Relaxed point defects in LaSrCu2O6 (R32)

Each is one defect in a periodic cell, named by the atoms that it adds and removes. Nearby atoms may have rearranged, and its site needn't be the most stable one. Unless it was free, the lattice is the bulk crystal's, which may come from another functional.

One O vacancy (Cu12La6O35Sr6), relaxed in r2SCAN:
59
Lattice="2.7206 -1.5707 8.774 2.7206 7.8537 -4.387 -8.1618 4.7122 0" pbc="T T T"
O -1.541 10.205 -4.298
O -3.985 8.718 -2.266
Sr -0.002 6.291 -2.186
O 2.62 6.262 -2.151
O -1.274 8.575 -2.107
Sr -2.722 10.951 -2.113
Cu 0.028 3.112 -1.108
Cu -2.723 7.84 -1.09
Cu 2.726 7.845 -1.095
O -4.252 7.13 -0.084
O -1.445 2.447 -0.022
La -2.564 4.677 -0.001
O 0.146 4.654 0.018
La 2.721 4.72 -0.002
O -6.865 6.758 -0.017
O -1.454 6.906 0.031
O 3.975 6.901 0.045
O 1.259 7.208 -0.028
O -2.595 9.401 0.042
La -0.002 9.418 -0.012
Cu -2.745 1.588 1.11
Cu -5.443 6.289 1.091
Cu 0.006 6.265 1.095
O -3.998 5.462 1.93
O 1.465 5.588 2.131
O -1.29 0.842 2.15
O -2.761 3.097 2.233
Sr 0.008 3.108 2.207
O 2.667 3.192 2.237
O -6.653 5.364 2.187
O -1.255 5.366 2.247
Sr -2.739 7.837 2.181
O -0.083 7.79 2.162
O -3.978 10.134 2.256
Cu -2.733 4.712 3.27
Cu 2.704 4.717 3.295
Cu -0.021 9.424 3.283
O 1.235 4.029 4.346
O -4.207 4.115 4.34
O -2.61 6.342 4.317
O 0.093 1.561 4.406
La 2.688 1.598 4.414
O -1.486 3.803 4.43
O 3.96 3.833 4.439
La 0.019 6.273 4.382
O 2.734 6.315 4.381
La 5.294 6.292 4.388
O -1.45 8.951 4.373
Cu -5.433 3.149 5.499
Cu -0.018 3.152 5.501
Cu -2.708 7.879 5.47
O 2.584 0.034 6.546
O -0.039 4.742 6.538
Sr -2.703 4.782 6.491
Sr -0.027 0.017 6.576
O 1.46 2.448 6.551
O -3.916 2.541 6.587
O -3.987 6.978 6.595
O -1.288 2.374 6.804
